Relaxed structures from a DFT study of the aqueous cleavage of the Ti-O bond of Ti(OH)3-OTi(OH)3 (a cluster model of TiO2) by NH2OH (by its O); 3 further explicit waters

They can include metastable forms and fragments. Learned potentials proposed many of the starting structures.

The reactants' complex (15 H, 1 N, 11 O and 2 Ti atoms, singlet), relaxed in B3LYP-D4 in a continuum of water:
29
pbc="F F F"
O 2.144 2.767 -2.379
Ti 1.557 1.519 -1.157
O 0.131 2.123 -0.173
O 2.905 1.146 0.016
O 1.063 0.04 -2.022
Ti 0.097 -1.516 -1.635
O 0.779 -2.917 -2.633
O 0.16 -1.826 0.043
O -1.714 -1.192 -2.049
O -1.727 -1.586 1.76
N -1.953 -0.213 1.916
O 0.384 1.142 2.447
O -2.337 0.969 -0.575
O 2.098 -0.899 1.643
H 2.223 3.71 -2.165
H -0.783 1.785 -0.353
H 2.767 0.387 0.636
H 1.083 -3.753 -2.249
H -0.978 -1.676 1.065
H -1.972 -1.161 -2.984
H -2.692 -0.102 2.621
H -2.262 0.228 1.012
H -1.075 0.289 2.24
H 1.056 0.434 2.33
H 0.364 1.592 1.571
H -3.124 1.45 -0.869
H -2.211 0.209 -1.206
H 1.425 -1.345 1.06
H 2.592 -1.602 2.09

The products' complex (15 H, 1 N, 11 O and 2 Ti atoms, singlet), relaxed in B3LYP-D4 in a continuum of water:
29
pbc="F F F"
O -2.188 -0.478 0.901
Ti -2.173 1.395 0.489
O -0.998 2.289 1.67
O -3.706 2.021 0.626
O -1.526 1.596 -1.278
Ti 0.335 -2.046 -1.613
O -1.391 -1.962 -1.157
O 0.593 -3.456 -2.741
O 1.306 -2.118 -0.11
O 0.829 -0.476 -2.562
N 0.931 0.828 -2.083
O 2.665 0.425 0.022
O 0.15 -1.344 2.1
O 1.328 1.16 2.308
H -2.987 -0.874 1.28
H -1.302 3.01 2.242
H -0.028 1.184 -1.777
H -1.725 -1.405 -0.39
H 1.379 -4.025 -2.73
H 0.885 -1.868 0.783
H 0.616 -0.5 2.304
H 1.288 1.423 -2.842
H 1.61 0.849 -1.27
H 2.441 -0.527 0.011
H 2.25 0.756 0.855
H -0.722 -1.054 1.738
H -2.068 1.972 -1.988
H 1.721 1.563 3.097
H 0.488 1.664 2.118

An intermediate (15 H, 1 N, 11 O and 2 Ti atoms, singlet), relaxed in B3LYP-D4 in a continuum of water:
29
pbc="F F F"
O -2.749 1.185 -0.043
Ti -1.139 1.502 0.89
O -1.432 2.419 2.472
O -0.109 2.36 -0.167
O -0.348 -0.15 1.26
Ti 1.094 -1.145 0.922
O 0.694 -2.766 0.055
O 2.583 -0.231 0.401
O 1.618 -1.745 2.584
O 0.55 -0.532 -1.564
N 1.012 0.728 -1.95
O 2.478 2.471 0.726
O -1.962 -0.661 -1.908
O -1.92 -3.101 -0.695
H -3.515 0.875 0.466
H -1.063 3.296 2.659
H 0.824 0.896 -2.949
H 1 -3.588 0.468
H 2.64 0.753 0.53
H 0.95 -2.054 3.216
H -0.477 -0.543 -1.724
H 0.565 1.486 -1.329
H 2.03 0.733 -1.798
H 1.542 2.547 0.411
H 3.005 2.975 0.088
H -2.344 -0.005 -1.271
H -2.093 -1.545 -1.481
H -2.452 -3.149 0.113
H -0.984 -3.012 -0.381

An intermediate (15 H, 1 N, 11 O and 2 Ti atoms, singlet), relaxed in B3LYP-D4 in a continuum of water:
29
pbc="F F F"
O 1.522 2.596 1.305
Ti 0.714 1.85 -0.202
O 1.627 2.259 -1.707
O -0.987 2.489 -0.304
O 0.656 0.068 -0.027
Ti 0.039 -1.633 -0.399
O 1.014 -1.765 -2.019
O 0.731 -3.275 0.176
O -1.67 -1.627 -1.182
O -0.815 -1.678 1.459
N -1.354 -0.552 2.079
O 0.631 0.993 3.354
O -2.864 0.532 -0.077
O 2.483 0.176 -3.157
H 2.467 2.818 1.314
H 1.982 1.529 -2.293
H -1.749 1.858 -0.249
H 1.129 -2.619 -2.463
H 0.514 -3.551 1.081
H -1.706 -1.654 -2.151
H -1.944 -0.857 2.865
H -1.958 -0.012 1.419
H -0.597 0.063 2.473
H 1.033 1.594 2.682
H 1.353 0.407 3.629
H -3.829 0.581 -0.144
H -2.575 -0.259 -0.602
H 2.219 0.232 -4.088
H 1.936 -0.563 -2.774
